Relaxed structures from a DFT study of interstitial H in amorphous Ga-Zn oxide (Ga:Zn = 2:1)

They can include metastable forms and reference structures, such as a clean host or a free molecule. Learned potentials proposed many of the starting structures, and made any amorphous part.

A periodic cell (Ga48HO96Zn24, charge -1), relaxed in r2SCAN:
169
Lattice="12.9388 0 0 0 12.9388 0 0 0 12.9388" pbc="T T T"
O 7.446 1.259 0.049
O 0.825 5.919 0.023
O 3.755 5.382 0.131
O 1.25 8.734 0.131
Ga 5.367 4.461 0.224
O 4.312 8.306 0.238
Zn 3.769 12.724 0.459
Ga 9.185 0.852 0.556
O 8.793 4.89 0.603
Ga 5.168 9.827 0.828
Zn 10.323 3.688 0.936
O 6.957 9.442 0.852
O 11.746 10.107 1.024
O 6.091 5.948 1.063
O 5.253 2.983 1.265
Ga 9.875 6.246 1.312
Ga 4.37 6.832 1.336
Ga 0.947 7.329 1.288
O 1.87 12.408 1.291
Ga 6.261 1.466 1.423
O 10.342 1.936 1.569
Ga 10.546 11.559 1.555
O 5.038 0.162 1.774
O 9.671 7.941 1.811
O 0.341 2.55 1.894
O 8.924 12.577 2.015
O 2.568 7.106 2.14
O 12.051 12.54 2.225
Zn 8.211 9.134 2.262
Ga 11.864 1.433 2.442
O 10.684 4.975 2.408
O 12.451 7.48 2.387
Ga 11.217 8.877 2.365
O 4.786 9.881 2.594
O 9.797 10.292 2.728
Ga 0.808 11.908 2.718
O 2.976 4.136 2.808
Zn 6.597 5.58 2.904
O 7.175 1.48 3.097
O 1.177 10.091 3.102
Zn 4.527 3.162 3.224
Ga 1.241 3.551 3.152
O 4.85 6.636 3.211
Zn 3.053 10.106 3.197
Ga 2.649 5.846 3.497
Ga 7.934 12.761 3.533
O 0.841 5.281 3.583
O 8.283 6.158 3.636
Zn 4.792 12.891 3.717
Ga 9.582 4.892 3.899
O 6.063 4.09 3.974
O 7.378 9.027 3.984
Ga 5.867 10.051 4.131
O 6.475 11.792 4.125
Zn 12.407 6.463 4.189
O 11.56 9.242 4.231
O 11.866 1.68 4.25
O 3.508 11.591 4.333
O 0.991 12.625 4.398
O 4.713 1.706 4.509
Ga 7.026 2.684 4.534
O 8.92 3.29 4.524
Ga 0.399 9.334 4.649
Zn 9.94 10.168 4.625
O 1.443 2.77 4.814
O 9.052 0.219 4.955
Zn 10.164 1.845 5.044
Ga 4.794 7.191 4.956
Zn 7.803 7.468 5.002
O 10.806 5.716 5.057
Ga 0.486 1.217 5.238
O 3.195 6.273 5.244
O 0.737 7.637 5.246
O 4.7 9.026 5.22
Ga 2.328 11.706 5.734
O 6.224 6.777 6.009
O 0.992 10.399 6.025
Zn 3.759 1.713 6.13
O 9.023 10.629 6.14
O 7.14 2.278 6.361
O 9.179 7.878 6.428
Ga 1.182 3.578 6.529
Ga 9.881 6.186 6.536
Ga 1.874 6.691 6.494
O 2.16 0.473 6.562
Ga 9.014 12.41 6.623
O 8.328 5.143 6.739
O 0.62 5.327 6.737
Zn 8.726 3.33 6.812
O 0.074 2.066 6.9
O 10.223 2.279 6.962
O 2.919 3.214 7.067
Zn 4.168 9.225 7.125
O 3.568 11.027 7.079
Ga 6.706 5.749 7.445
Ga 9.164 9.383 7.494
O 2.449 8.146 7.556
Zn 0.868 9.231 7.561
O 10.553 12.638 7.561
O 4.814 0.878 7.653
O 7.517 12.604 7.713
Ga 6.586 1.3 7.809
Ga 11.466 1.383 7.968
O 10.596 5.645 8.12
O 5.634 4.478 8.215
O 2.878 5.719 8.213
Ga 1.497 0.722 8.31
H 12.572 3.99 8.287
O 12.744 7.564 8.321
Ga 4.117 12.246 8.305
Ga 3.788 4.159 8.37
Ga 12.483 5.716 8.394
O 10.706 9.853 8.365
O 12.777 0.047 8.5
O 4.862 8.039 8.518
O 7.701 9.738 8.541
Ga 11.644 11.508 8.687
O 7.559 6.632 8.867
Ga 3.283 7.282 9.095
O 0.154 10.224 9.053
Ga 7.226 11.412 9.141
Zn 6.6 8.262 9.269
O 2.605 12.524 9.315
O 1.556 2.173 9.444
Ga 9.279 6.159 9.367
Ga 11.774 8.692 9.412
O 5.369 11.454 9.438
O 7.053 1.998 9.462
O 11.439 2.105 9.78
Zn 0.094 3.375 9.786
O 10.191 7.638 9.901
Zn 6.045 3.553 9.967
Zn 1.697 10.942 10.036
O 4.052 3.304 10.053
O 12.704 5.331 10.26
O 11.006 12.031 10.344
O 3.142 9.648 10.422
O 9.092 4.784 10.572
O 7.933 12.096 10.647
Zn 10.259 3.316 10.838
O 2.723 6.831 10.812
Ga 4.769 10.387 10.849
Ga 2.731 2.284 10.856
O 6.204 9.21 10.941
Zn 7.799 1.06 10.984
Ga 11.243 0.678 11.216
O 11.854 8.935 11.272
Zn 9.542 11.284 11.347
O 6.426 4.413 11.647
O 9.653 1.646 11.667
O 1.72 3.633 11.729
Ga 10.17 8.069 11.705
O 0.786 11.299 11.752
Ga 2.325 5.391 11.931
O 8.24 7.174 11.873
Zn 2.797 8.466 11.942
O 2.756 0.862 12.048
Ga 7.96 5.364 11.989
Ga 12.21 5.612 11.983
O 9.177 9.573 12.042
O 12.743 1.113 12.238
Ga 7.491 8.832 12.169
O 11.589 3.89 12.368
Ga 12.854 9.865 12.506
O 4.6 11.103 12.559
Ga 1.174 12.885 12.568
O 10.926 6.691 12.706
O 10.3 12.397 12.836
Zn 0.304 2.909 12.903

A periodic cell (Ga48HO96Zn24, charge -1), relaxed in HSE06:
169
Lattice="12.9388 0 0 0 12.9388 0 0 0 12.9388" pbc="T T T"
O 0.828 5.922 0.004
O 7.456 1.249 0.064
O 3.764 5.381 0.124
O 1.246 8.722 0.118
Ga 5.376 4.465 0.227
O 4.312 8.305 0.251
Zn 3.774 12.722 0.454
Ga 9.19 0.845 0.571
O 8.806 4.894 0.58
O 6.963 9.424 0.844
Ga 5.181 9.818 0.83
Zn 10.33 3.69 0.939
O 11.75 10.105 1.023
O 6.083 5.944 1.077
O 5.27 2.989 1.264
Ga 9.886 6.247 1.286
Ga 4.369 6.825 1.336
Ga 0.95 7.323 1.276
O 1.869 12.417 1.292
Ga 6.266 1.47 1.429
O 10.354 1.935 1.561
Ga 10.554 11.56 1.564
O 5.034 0.181 1.769
O 9.684 7.93 1.811
O 0.336 2.556 1.903
O 8.942 12.588 2.045
O 2.566 7.085 2.127
O 12.06 12.54 2.225
Zn 8.219 9.12 2.258
Ga 11.867 1.43 2.442
O 10.666 4.983 2.403
O 12.459 7.481 2.375
Ga 11.223 8.874 2.355
O 4.796 9.893 2.592
O 9.803 10.287 2.72
Ga 0.817 11.916 2.724
O 2.972 4.13 2.823
Zn 6.584 5.577 2.92
O 7.167 1.482 3.11
O 1.187 10.102 3.107
Zn 4.526 3.147 3.225
Ga 1.24 3.553 3.159
O 4.837 6.638 3.216
Zn 3.066 10.115 3.21
Ga 2.651 5.841 3.493
Ga 7.932 12.769 3.546
O 0.846 5.281 3.584
O 8.267 6.156 3.655
Zn 4.791 12.887 3.714
Ga 9.577 4.909 3.899
O 6.06 4.078 3.978
O 7.383 9.028 3.982
Ga 5.877 10.047 4.126
O 6.479 11.787 4.121
O 11.858 1.662 4.248
Zn 12.412 6.469 4.182
O 11.572 9.244 4.215
O 3.498 11.596 4.342
O 0.987 12.633 4.402
O 4.674 1.694 4.505
Ga 7.046 2.697 4.536
O 8.925 3.302 4.522
Ga 0.404 9.338 4.643
Zn 9.957 10.169 4.616
O 1.416 2.781 4.821
O 9.04 0.227 4.971
Zn 10.164 1.849 5.049
Ga 4.79 7.189 4.959
Zn 7.793 7.475 5.016
O 10.799 5.73 5.053
Ga 0.478 1.221 5.238
O 3.184 6.29 5.236
O 4.718 9.022 5.22
O 0.729 7.645 5.253
Ga 2.321 11.711 5.739
O 6.214 6.765 6.012
O 0.995 10.396 6.019
Zn 3.75 1.706 6.139
O 9.053 10.634 6.139
O 7.137 2.281 6.362
O 9.176 7.881 6.437
Ga 1.174 3.574 6.54
Ga 9.88 6.193 6.533
Ga 1.87 6.695 6.489
O 2.15 0.47 6.57
Ga 9.012 12.409 6.629
Zn 8.722 3.327 6.816
O 8.336 5.145 6.751
O 0.631 5.328 6.761
O 0.068 2.063 6.898
O 10.227 2.284 6.963
O 2.912 3.214 7.07
Zn 4.156 9.229 7.119
O 3.563 11.033 7.082
Ga 6.711 5.745 7.447
Ga 9.167 9.391 7.492
O 2.441 8.138 7.561
Zn 0.861 9.231 7.559
O 10.532 12.644 7.589
O 4.817 0.869 7.653
O 7.513 12.603 7.709
Ga 6.584 1.297 7.808
Ga 11.458 1.381 7.968
O 10.596 5.664 8.115
O 5.639 4.479 8.218
O 2.903 5.716 8.202
Ga 1.488 0.715 8.313
H 12.544 3.987 8.257
O 12.737 7.572 8.329
Ga 4.112 12.246 8.308
Ga 3.796 4.155 8.362
Ga 12.477 5.729 8.395
O 10.7 9.859 8.375
O 12.767 0.045 8.481
O 4.851 8.055 8.523
O 7.698 9.748 8.525
Ga 11.636 11.513 8.702
O 7.56 6.638 8.861
Ga 3.29 7.269 9.087
O 0.149 10.23 9.051
Ga 7.219 11.414 9.133
Zn 6.595 8.271 9.257
O 2.599 12.523 9.309
O 1.546 2.164 9.447
Ga 9.278 6.165 9.361
Ga 11.773 8.702 9.413
O 5.367 11.457 9.441
O 7.041 1.986 9.465
O 11.432 2.099 9.778
Zn 0.081 3.369 9.753
O 10.196 7.635 9.899
O 4.043 3.291 10.039
Zn 6.034 3.544 9.972
Zn 1.694 10.943 10.047
O 12.705 5.32 10.248
O 3.148 9.669 10.446
O 11.015 12.035 10.361
O 9.091 4.782 10.554
O 7.933 12.091 10.634
Zn 10.255 3.311 10.844
O 2.735 6.823 10.805
Ga 2.722 2.285 10.852
O 6.208 9.21 10.94
Ga 4.78 10.392 10.857
Zn 7.799 1.049 10.991
Ga 11.244 0.685 11.216
O 11.854 8.939 11.269
Zn 9.536 11.291 11.356
O 6.429 4.416 11.649
O 9.655 1.639 11.67
O 1.737 3.632 11.742
Ga 10.174 8.069 11.694
O 0.787 11.297 11.767
Ga 2.335 5.389 11.93
O 8.241 7.168 11.867
Zn 2.807 8.46 11.938
O 2.751 0.859 12.039
Ga 7.968 5.36 11.972
Ga 12.218 5.606 11.97
O 9.175 9.563 12.024
O 12.743 1.108 12.239
Ga 7.495 8.824 12.161
O 11.594 3.892 12.365
Ga 12.855 9.86 12.507
O 4.623 11.1 12.568
Ga 1.175 12.884 12.571
O 10.934 6.688 12.685
Zn 0.308 2.906 12.904
O 10.285 12.388 12.853

A periodic cell (Ga48HO96Zn24, charge -1), relaxed in r2SCAN:
169
Lattice="12.9388 0 0 0 12.9388 0 0 0 12.9388" pbc="T T T"
O 7.419 1.221 0.136
Zn 0.423 2.909 0.129
O 3.813 5.363 0.141
O 4.321 8.275 0.245
O 1.269 8.787 0.154
Ga 5.446 4.466 0.261
Zn 3.755 12.703 0.446
Ga 9.183 0.908 0.589
O 8.839 4.885 0.61
Zn 10.401 3.694 0.698
O 6.963 9.441 0.841
Ga 5.167 9.802 0.833
O 11.757 10.152 1.048
O 6.104 5.949 1.161
O 5.312 3.016 1.341
Ga 9.967 6.229 1.265
Ga 0.962 7.337 1.254
O 1.843 12.407 1.286
Ga 4.38 6.811 1.364
Ga 6.24 1.455 1.515
O 10.42 1.99 1.506
Ga 10.537 11.601 1.581
O 5.021 0.124 1.773
O 9.71 7.922 1.764
O 0.418 2.505 2.006
O 2.567 7.088 2.13
O 8.973 12.672 2.101
Zn 8.22 9.072 2.237
O 10.785 4.965 2.337
Ga 11.226 8.884 2.344
O 12.043 12.566 2.26
O 12.473 7.483 2.366
Ga 11.865 1.462 2.497
O 4.773 9.818 2.605
O 9.77 10.291 2.697
Ga 0.798 11.912 2.731
O 3.021 4.147 2.849
Zn 6.585 5.523 2.997
O 1.15 10.085 3.134
O 7.073 1.465 3.232
Ga 1.307 3.56 3.225
Zn 3.032 10.069 3.199
Zn 4.567 3.145 3.296
O 4.784 6.574 3.289
Ga 2.71 5.864 3.527
O 8.311 6.12 3.65
Ga 7.889 12.761 3.566
O 0.895 5.284 3.667
Zn 4.742 12.838 3.718
Ga 9.647 4.866 3.799
O 7.41 8.995 3.98
O 6.071 4.063 4.135
Zn 12.399 6.445 4.141
Ga 5.875 9.998 4.129
O 6.453 11.745 4.126
O 11.527 9.207 4.216
O 11.863 1.669 4.32
O 8.986 3.236 4.274
O 4.453 1.627 4.448
O 3.498 11.509 4.378
O 1.014 12.669 4.393
Zn 9.893 10.149 4.588
Ga 7.202 2.762 4.652
Ga 0.36 9.296 4.674
Zn 10.069 1.81 4.937
O 1.452 2.804 4.897
O 9.027 0.183 4.99
O 10.849 5.611 5.046
Ga 4.806 7.139 5.047
Zn 7.832 7.436 5.008
Ga 0.508 1.24 5.304
O 3.164 6.281 5.316
O 0.676 7.596 5.319
O 4.758 8.983 5.267
Ga 2.267 11.724 5.723
O 6.276 6.708 6.033
O 0.92 10.421 6.01
Zn 3.708 1.704 6.136
O 9.069 10.597 6.163
O 9.22 7.798 6.446
O 7.301 2.21 6.464
Ga 9.85 6.055 6.496
O 2.055 0.506 6.576
H 10.967 3.323 6.61
Ga 1.253 3.602 6.598
Ga 1.852 6.706 6.569
Ga 8.938 12.369 6.648
O 8.382 4.929 6.699
O 10.412 2.552 6.798
O 0.055 2.208 6.975
O 0.585 5.282 7.011
O 2.958 3.215 7.144
Zn 4.165 9.265 7.125
O 3.428 11.022 7.132
Ga 6.809 5.623 7.419
Ga 9.176 9.322 7.497
O 4.784 0.806 7.558
O 2.431 8.192 7.585
Zn 0.921 9.366 7.61
O 10.428 12.808 7.606
Zn 8.624 3.198 7.676
O 7.453 12.523 7.735
Ga 6.542 1.24 7.855
Ga 11.498 1.411 7.958
O 10.674 5.587 8.081
O 2.954 5.787 8.179
O 12.766 0.028 8.319
O 5.682 4.434 8.254
Ga 4.091 12.232 8.317
Ga 1.478 0.759 8.361
Ga 3.831 4.216 8.401
O 12.768 7.726 8.371
O 10.659 9.946 8.404
Ga 12.468 5.947 8.45
O 4.874 8.109 8.528
O 7.704 9.674 8.528
Ga 11.584 11.594 8.7
O 7.641 6.576 8.818
Ga 3.309 7.346 9.107
O 0.129 10.325 9.084
Zn 6.633 8.177 9.248
Ga 7.2 11.331 9.164
Ga 9.353 6.111 9.374
Ga 11.77 8.834 9.45
O 5.334 11.388 9.418
O 2.599 12.579 9.352
O 1.442 2.206 9.507
O 6.608 1.692 9.66
O 11.37 2.122 9.7
O 10.255 7.63 9.861
Zn 9.416 2.954 9.954
Zn 6.031 3.483 10.025
O 4.005 3.38 10.094
O 12.734 5.206 10.113
Zn 1.703 10.975 10.072
Zn 12.878 3.236 10.274
O 3.112 9.628 10.419
O 11.007 12.132 10.362
O 9.289 4.835 10.671
O 7.897 11.982 10.689
O 2.765 6.83 10.806
Ga 4.765 10.328 10.843
Ga 2.716 2.296 10.853
O 6.206 9.159 10.921
Zn 7.648 0.921 11.092
Ga 11.159 0.806 11.235
O 11.846 8.982 11.301
Zn 9.577 11.305 11.364
O 9.539 1.7 11.608
O 6.487 4.415 11.668
Ga 10.167 8.05 11.679
O 1.745 3.636 11.78
O 0.775 11.331 11.763
Ga 2.403 5.383 11.927
Ga 12.255 5.585 11.891
O 8.271 7.182 11.872
Ga 8.055 5.347 11.968
Zn 2.795 8.453 11.958
O 9.197 9.573 12.014
O 2.74 0.878 12.059
O 12.744 1.183 12.189
Ga 7.508 8.843 12.152
O 11.835 3.863 12.337
Ga 12.859 9.9 12.532
O 10.988 6.673 12.638
O 4.586 11.064 12.55
Ga 1.141 12.921 12.572
O 0.869 6.004 12.846
O 10.273 12.445 12.861

A periodic cell (Ga48HO96Zn24, charge -1), relaxed in HSE06:
169
Lattice="12.9388 0 0 0 12.9388 0 0 0 12.9388" pbc="T T T"
O 7.431 1.213 0.149
Zn 0.419 2.905 0.124
O 3.811 5.356 0.125
O 1.262 8.769 0.139
Ga 5.443 4.465 0.258
O 4.318 8.274 0.258
Zn 3.76 12.703 0.444
Ga 9.19 0.894 0.599
O 8.842 4.896 0.601
Zn 10.396 3.695 0.721
O 6.968 9.426 0.837
Ga 5.177 9.793 0.836
O 11.762 10.147 1.05
O 6.085 5.94 1.167
Ga 0.962 7.327 1.242
O 5.321 3.015 1.334
Ga 9.967 6.235 1.252
O 1.842 12.417 1.29
Ga 4.371 6.8 1.358
Ga 6.248 1.459 1.517
O 10.424 1.982 1.506
Ga 10.544 11.598 1.592
O 5.019 0.144 1.77
O 9.718 7.919 1.773
O 0.413 2.511 2.009
O 2.562 7.062 2.114
O 8.982 12.673 2.122
Zn 8.228 9.074 2.239
O 10.762 4.975 2.34
Ga 11.233 8.881 2.34
O 12.051 12.564 2.26
O 12.48 7.482 2.358
Ga 11.869 1.456 2.494
O 4.782 9.836 2.603
O 9.781 10.29 2.701
Ga 0.805 11.917 2.738
O 3.015 4.139 2.861
Zn 6.575 5.523 3.002
O 1.162 10.094 3.14
O 7.072 1.468 3.237
Ga 1.304 3.558 3.228
Zn 3.046 10.083 3.214
Zn 4.565 3.135 3.294
O 4.769 6.578 3.288
Ga 2.708 5.857 3.523
Ga 7.889 12.769 3.576
O 0.896 5.281 3.665
O 8.295 6.123 3.66
Zn 4.748 12.842 3.716
Ga 9.634 4.881 3.805
O 7.405 8.996 3.977
O 6.069 4.054 4.129
Zn 12.403 6.446 4.138
Ga 5.882 9.999 4.126
O 6.459 11.744 4.124
O 11.544 9.208 4.206
O 11.857 1.651 4.314
O 8.983 3.247 4.277
O 3.489 11.526 4.382
O 1.002 12.667 4.402
O 4.439 1.624 4.451
Zn 9.927 10.157 4.591
Ga 7.202 2.766 4.654
Ga 0.37 9.296 4.669
Zn 10.069 1.821 4.936
O 1.427 2.81 4.9
O 9.018 0.195 5.004
O 10.837 5.629 5.042
Ga 4.797 7.143 5.042
Zn 7.82 7.444 5.016
Ga 0.5 1.242 5.302
O 3.154 6.294 5.307
O 0.672 7.599 5.323
O 4.762 8.984 5.262
Ga 2.264 11.726 5.729
O 6.26 6.706 6.031
O 0.932 10.411 6.008
Zn 3.713 1.695 6.147
O 9.097 10.607 6.163
O 9.216 7.808 6.449
O 7.288 2.219 6.464
Ga 9.847 6.069 6.494
O 2.052 0.504 6.579
H 10.986 3.309 6.616
Ga 1.25 3.594 6.605
Ga 1.846 6.701 6.564
O 8.38 4.95 6.695
Ga 8.946 12.372 6.653
O 10.427 2.546 6.798
O 0.052 2.202 6.973
O 0.592 5.277 7.025
O 2.958 3.218 7.135
Zn 4.152 9.264 7.12
O 3.435 11.027 7.13
Ga 6.807 5.631 7.417
Ga 9.178 9.333 7.495
O 4.792 0.798 7.566
O 2.422 8.176 7.591
Zn 0.909 9.354 7.606
O 10.427 12.807 7.62
Zn 8.626 3.209 7.661
O 7.46 12.528 7.735
Ga 6.546 1.24 7.858
Ga 11.498 1.403 7.964
O 10.668 5.607 8.076
O 2.964 5.774 8.17
O 12.763 0.021 8.312
O 5.683 4.444 8.253
Ga 4.091 12.229 8.32
Ga 1.474 0.745 8.359
Ga 3.838 4.207 8.392
O 12.758 7.724 8.379
O 10.658 9.947 8.41
Ga 12.46 5.949 8.45
O 4.861 8.114 8.531
O 7.702 9.686 8.514
Ga 11.583 11.593 8.713
O 7.638 6.587 8.81
Ga 3.312 7.324 9.096
O 0.127 10.322 9.083
Zn 6.625 8.192 9.238
Ga 7.197 11.336 9.157
O 2.596 12.571 9.344
Ga 9.344 6.119 9.369
O 5.336 11.394 9.423
O 1.451 2.195 9.497
Ga 11.767 8.837 9.453
O 6.619 1.697 9.659
O 11.388 2.117 9.702
O 10.254 7.629 9.861
Zn 9.423 2.957 9.958
Zn 6.03 3.486 10.022
O 4.004 3.366 10.079
O 12.716 5.202 10.11
Zn 1.7 10.973 10.084
Zn 12.897 3.237 10.259
O 3.122 9.651 10.444
O 11.012 12.135 10.372
O 9.277 4.847 10.663
O 7.896 11.978 10.68
Ga 2.716 2.292 10.846
O 2.769 6.823 10.795
O 6.209 9.163 10.923
Ga 4.775 10.338 10.852
Zn 7.646 0.911 11.099
Ga 11.166 0.813 11.226
O 11.841 8.983 11.299
Zn 9.571 11.312 11.373
O 9.545 1.681 11.607
O 6.486 4.419 11.671
Ga 10.165 8.048 11.671
O 1.741 3.636 11.762
O 0.776 11.326 11.778
Ga 2.399 5.382 11.92
Ga 12.249 5.577 11.889
O 8.27 7.182 11.873
Ga 8.053 5.35 11.964
Zn 2.803 8.449 11.953
O 9.195 9.567 11.999
O 2.736 0.878 12.053
Ga 7.511 8.841 12.147
O 12.745 1.175 12.191
O 11.831 3.869 12.358
Ga 12.857 9.892 12.533
O 10.987 6.674 12.628
O 4.607 11.063 12.562
Ga 1.142 12.918 12.575
O 0.866 6.001 12.831
O 10.262 12.428 12.878

A periodic cell (Ga48HO96Zn24, charge -1), relaxed in r2SCAN:
169
Lattice="12.9388 0 0 0 12.9388 0 0 0 12.9388" pbc="T T T"
O 7.41 1.183 0.031
Zn 0.285 2.841 0.019
O 1.292 8.707 0.146
Ga 5.428 4.423 0.183
O 3.787 5.299 0.167
O 4.319 8.211 0.289
Zn 3.821 12.623 0.409
Ga 9.164 0.82 0.503
O 8.845 4.876 0.559
O 6.987 9.356 0.805
Ga 5.199 9.735 0.806
Zn 10.374 3.677 0.869
O 11.782 10.102 1.011
O 6.127 5.858 1.092
O 10.476 1.884 1.226
O 5.231 2.924 1.206
Ga 9.97 6.219 1.226
Ga 0.963 7.261 1.232
O 1.945 12.362 1.263
Ga 6.258 1.41 1.412
Ga 4.397 6.737 1.391
Ga 10.573 11.578 1.559
O 9.725 7.913 1.719
O 5.027 0.12 1.764
O 0.287 2.527 1.953
O 2.551 6.95 2.145
O 8.983 12.658 2.09
Zn 8.252 9.079 2.212
O 12.072 12.543 2.182
O 10.773 4.968 2.33
O 12.485 7.456 2.343
Ga 11.25 8.863 2.313
Ga 11.706 1.467 2.569
O 4.827 9.919 2.569
O 9.81 10.271 2.678
Ga 0.81 11.941 2.652
Zn 6.655 5.498 2.94
Zn 4.455 3.212 3.031
O 2.809 4.039 2.998
O 7.074 1.457 3.14
O 1.203 10.121 3.078
Zn 3.079 10.152 3.136
O 4.959 6.654 3.21
Ga 1.046 3.495 3.294
Ga 2.515 5.793 3.582
O 8.345 6.072 3.636
Ga 7.965 12.8 3.586
Zn 4.803 12.829 3.679
O 0.746 5.242 3.77
Ga 9.73 4.868 3.86
O 5.964 4.02 3.961
O 7.457 9.018 3.964
Ga 5.931 10.027 4.103
O 6.502 11.784 4.138
Zn 12.416 6.603 4.205
O 11.577 9.194 4.189
O 3.511 11.597 4.326
O 1.066 12.707 4.302
O 4.624 1.684 4.541
Zn 10.482 1.68 4.543
O 9.309 3.242 4.539
Ga 6.419 2.408 4.62
Ga 0.418 9.372 4.611
Zn 9.949 10.157 4.568
Ga 4.813 7.18 4.943
O 9.022 0.342 5.02
O 1.005 2.744 5.011
O 10.858 5.815 5.029
Zn 7.832 7.416 4.958
O 3.193 6.301 5.249
O 4.755 9.026 5.192
O 0.81 7.7 5.254
Ga 0.394 1.023 5.412
Ga 2.297 11.752 5.68
O 11.658 1.161 6.017
O 6.251 6.75 5.981
O 0.927 10.499 5.974
O 9.164 10.709 6.127
Zn 3.625 1.75 6.199
O 7.028 2.227 6.339
Zn 8.701 3.215 6.364
O 9.207 7.895 6.408
Ga 9.875 6.182 6.489
O 1.949 0.55 6.595
Ga 1.079 3.68 6.646
O 8.371 5.102 6.646
Ga 1.939 6.77 6.563
Ga 9.011 12.479 6.653
O 0.619 5.468 6.921
O 2.884 3.346 7.019
O 3.527 11.081 7.012
Zn 4.187 9.281 7.059
Ga 6.771 5.681 7.38
Ga 9.191 9.416 7.442
Zn 0.866 9.362 7.526
O 2.448 8.277 7.578
O 7.38 12.553 7.619
O 4.707 0.876 7.65
O 12.764 2.989 7.746
Ga 6.507 1.263 7.821
O 9.941 2.785 7.774
Ga 11.408 1.521 7.881
H 10.366 3.65 7.908
O 10.217 12.852 7.953
O 10.654 5.6 8.062
O 5.652 4.456 8.164
O 2.986 5.878 8.159
O 12.714 0.098 8.275
Ga 3.79 4.262 8.345
O 12.732 7.751 8.313
Ga 4.12 12.199 8.304
Ga 12.477 5.957 8.382
O 7.695 9.717 8.448
O 10.653 9.975 8.4
Ga 1.482 0.582 8.468
O 4.897 8.141 8.468
Ga 11.549 11.653 8.704
O 7.609 6.585 8.806
O 0.13 10.333 9.023
Ga 3.324 7.442 9.132
Ga 7.222 11.378 9.072
Zn 6.653 8.218 9.183
Ga 9.323 6.142 9.336
O 2.605 12.358 9.334
Ga 11.774 8.863 9.416
O 5.359 11.375 9.405
O 6.888 1.897 9.495
O 1.672 2.049 9.508
Zn 0.135 3.217 9.696
O 10.268 7.617 9.837
O 11.517 2.015 9.877
Zn 6.026 3.549 9.931
O 12.732 5.17 10.044
O 4.021 3.436 10.061
Zn 1.71 10.781 10.063
O 3.17 9.463 10.367
O 9.158 4.751 10.521
O 11.17 11.957 10.468
O 7.94 12.014 10.587
Zn 10.249 3.215 10.751
O 2.793 6.768 10.805
Ga 4.793 10.265 10.797
Zn 7.785 0.977 10.932
Ga 2.804 2.298 10.91
O 6.223 9.1 10.897
Ga 11.264 0.664 11.257
O 11.901 8.934 11.27
Zn 9.57 11.255 11.299
O 9.588 1.557 11.577
O 6.481 4.375 11.613
Ga 10.22 8.03 11.652
O 1.748 3.583 11.782
Ga 12.266 5.52 11.827
O 8.291 7.122 11.795
O 0.911 11.232 11.778
Ga 2.399 5.321 11.917
Ga 8.029 5.313 11.935
O 2.853 0.816 12.026
Zn 2.826 8.365 11.978
O 9.204 9.521 11.959
Ga 7.532 8.77 12.113
O 12.804 1.051 12.246
O 11.639 3.85 12.272
Ga 12.899 9.851 12.52
O 4.607 10.982 12.507
Ga 1.247 12.858 12.548
O 11.001 6.626 12.589
O 0.846 5.922 12.827
O 10.223 12.32 12.834
